Relaxed structures from a DFT study of interstitial C at the Σ5 (310)[001] symmetric tilt grain boundary in CsCl-type NiAl

They can include metastable forms and reference structures, such as a clean host or a free molecule. Learned potentials proposed many of the starting structures, and made any amorphous part.

A bicrystal and its third vector (Al84CNi84), relaxed in r2SCAN:
169
Lattice="8.5913 0 0 0 9.056 0.0001 0.0001 0.0003 26.189" pbc="T T T"
Ni 0.001 1.014 0.001
Ni 2.867 1.014 0.001
Ni 5.73 1.01 0.001
Al 1.434 5.391 0.001
Al 4.299 5.392 0.001
Al 7.16 5.392 0.001
Ni 0.003 7.19 1.183
Ni 2.865 7.189 1.183
Ni 5.73 7.191 1.182
Al 1.434 2.712 1.272
Al 4.299 2.711 1.272
Al 7.161 2.711 1.273
Al 1.434 9.051 1.846
Al 4.297 9.051 1.848
Al 7.162 9.051 1.848
Ni 0.003 4.569 2.007
Ni 2.866 4.569 2.007
Ni 5.73 4.568 2.009
Al 1.434 6.334 2.918
Al 4.298 6.334 2.916
Al 7.162 6.335 2.916
Ni 0.003 1.763 2.958
Ni 2.865 1.763 2.958
Ni 5.73 1.763 2.96
Ni 0.003 8.169 3.735
Ni 2.865 8.169 3.735
Ni 5.73 8.17 3.733
Al 1.434 3.617 3.849
Al 4.298 3.616 3.849
Al 7.162 3.616 3.849
Al 1.434 0.888 4.73
Al 4.298 0.887 4.727
Al 7.162 0.887 4.727
Ni 0.002 5.431 4.735
Ni 2.866 5.431 4.735
Ni 5.73 5.43 4.729
Al 1.434 7.256 5.589
Al 4.3 7.256 5.586
Al 7.16 7.256 5.586
Ni 0.002 2.692 5.673
Ni 2.867 2.692 5.673
Ni 5.73 2.689 5.673
Al 1.434 4.516 6.542
Al 4.302 4.516 6.539
Al 7.158 4.516 6.539
Ni 2.87 9.047 6.517
Ni 5.73 9.049 6.519
Ni 8.589 9.047 6.517
Ni 2.872 6.345 7.4
Ni 5.73 6.346 7.396
Ni 8.587 6.345 7.4
Al 1.434 1.782 7.474
Al 4.299 1.783 7.473
Al 7.16 1.783 7.473
Al 1.434 8.157 8.311
Al 4.304 8.159 8.325
Al 7.155 8.159 8.324
Ni 2.877 3.606 8.351
Ni 5.73 3.596 8.361
Ni 8.582 3.606 8.351
Al 1.434 5.418 9.224
Al 4.303 5.415 9.234
Al 7.156 5.415 9.234
Ni 2.881 0.887 9.316
Ni 5.73 0.892 9.324
Ni 8.578 0.887 9.316
Al 1.434 2.721 10.135
Ni 2.877 7.258 10.08
Ni 5.73 7.267 10.101
Ni 8.583 7.258 10.08
Al 4.292 2.706 10.186
Al 7.167 2.706 10.186
Ni 0.005 4.474 11.092
Ni 2.863 4.474 11.092
Ni 5.73 4.477 11.093
Al 1.434 8.995 11.057
Al 4.316 9.04 11.18
Al 7.143 9.04 11.18
Al 1.434 6.359 11.808
Al 4.291 6.359 11.82
Al 7.169 6.359 11.82
Ni 0.091 1.785 11.915
Ni 2.777 1.785 11.915
Ni 5.73 1.839 11.907
C 1.434 0.778 13.095
Al 4.282 3.614 13.095
Al 7.178 3.614 13.095
Al 1.434 3.747 13.095
Ni 5.73 8.063 13.095
Ni 0.094 8.208 13.095
Ni 2.774 8.209 13.095
Ni 0.091 1.785 14.275
Ni 2.777 1.785 14.275
Ni 5.73 1.84 14.284
Al 1.434 6.359 14.383
Al 4.291 6.36 14.371
Al 7.168 6.36 14.371
Al 4.316 9.04 15.01
Al 7.143 9.04 15.01
Ni 0.005 4.474 15.098
Ni 2.863 4.474 15.098
Ni 5.73 4.478 15.098
Al 1.434 8.996 15.134
Al 4.292 2.706 16.004
Al 7.167 2.706 16.004
Al 1.434 2.722 16.055
Ni 2.877 7.259 16.111
Ni 5.73 7.267 16.09
Ni 8.583 7.259 16.111
Ni 2.881 0.888 16.874
Ni 5.73 0.892 16.866
Ni 8.578 0.888 16.874
Al 1.434 5.418 16.966
Al 4.303 5.416 16.957
Al 7.156 5.416 16.957
Ni 2.877 3.606 17.84
Ni 5.73 3.596 17.829
Ni 8.582 3.607 17.84
Al 1.434 8.158 17.879
Al 4.304 8.16 17.866
Al 7.155 8.16 17.866
Al 1.434 1.783 18.717
Al 4.299 1.783 18.718
Al 7.16 1.783 18.718
Ni 2.872 6.346 18.791
Ni 5.73 6.346 18.795
Ni 8.587 6.346 18.791
Al 1.434 4.517 19.649
Al 4.302 4.517 19.651
Al 7.158 4.517 19.651
Ni 2.87 9.048 19.674
Ni 5.73 9.05 19.672
Ni 8.589 9.048 19.674
Ni 0.002 2.693 20.517
Ni 2.867 2.693 20.517
Ni 5.73 2.69 20.517
Al 1.434 7.257 20.601
Al 4.299 7.257 20.604
Al 7.16 7.257 20.604
Al 1.434 0.888 21.461
Al 4.298 0.888 21.463
Al 7.162 0.888 21.463
Ni 0.002 5.432 21.455
Ni 2.866 5.432 21.455
Ni 5.73 5.431 21.462
Al 1.434 3.617 22.341
Al 4.298 3.617 22.341
Al 7.162 3.617 22.341
Ni 0.003 8.17 22.455
Ni 2.865 8.17 22.455
Ni 5.73 8.17 22.457
Ni 0.003 1.764 23.233
Ni 2.865 1.764 23.233
Ni 5.73 1.764 23.23
Al 1.434 6.335 23.273
Al 4.298 6.335 23.274
Al 7.162 6.335 23.275
Ni 0.003 4.57 24.184
Ni 2.866 4.57 24.184
Ni 5.73 4.569 24.181
Al 1.434 9.052 24.344
Al 4.297 9.052 24.343
Al 7.162 9.052 24.343
Al 1.434 2.712 24.918
Al 4.299 2.712 24.918
Al 7.161 2.712 24.918
Ni 0.003 7.19 25.008
Ni 2.865 7.19 25.008
Ni 5.73 7.191 25.008

A bicrystal and its third vector (Al28CNi28), relaxed in r2SCAN:
{"group": "Pmm2", "cell": {"a": 2.864, "b": 26.229, "c": 9.056}, "sites": [["Al", "1a", 0, 0, 0.5915], ["Al", "1b", 0, 0.5, 0.4029], ["Al", "2g", 0, 0.0491, 0.297], ["Al", "2g", 0, 0.0779, 0.0054], ["Al", "2g", 0, 0.1125, 0.6995], ["Al", "2g", 0, 0.148, 0.4024], ["Al", "2g", 0, 0.1832, 0.0984], ["Al", "2g", 0, 0.2155, 0.8023], ["Al", "2g", 0, 0.2506, 0.5006], ["Al", "2g", 0, 0.2869, 0.1986], ["Al", "2g", 0, 0.3201, 0.9006], ["Al", "2g", 0, 0.3534, 0.5992], ["Al", "2g", 0, 0.3888, 0.2996], ["Al", "2g", 0, 0.4295, 0.9993], ["Al", "2g", 0, 0.4516, 0.6993], ["C", "1a", 0, 0, 0.9091], ["Ni", "1c", 0.5, 0, 0.0917], ["Ni", "1d", 0.5, 0.5, 0.8873], ["Ni", "2h", 0.5, 0.0442, 0.8062], ["Ni", "2h", 0.5, 0.0766, 0.5057], ["Ni", "2h", 0.5, 0.1157, 0.1994], ["Ni", "2h", 0.5, 0.1454, 0.9003], ["Ni", "2h", 0.5, 0.1815, 0.6019], ["Ni", "2h", 0.5, 0.2175, 0.2989], ["Ni", "2h", 0.5, 0.2523, 0.0003], ["Ni", "2h", 0.5, 0.284, 0.7017], ["Ni", "2h", 0.5, 0.3194, 0.3995], ["Ni", "2h", 0.5, 0.3574, 0.0969], ["Ni", "2h", 0.5, 0.3874, 0.8038], ["Ni", "2h", 0.5, 0.4237, 0.4942], ["Ni", "2h", 0.5, 0.4548, 0.2045]]}
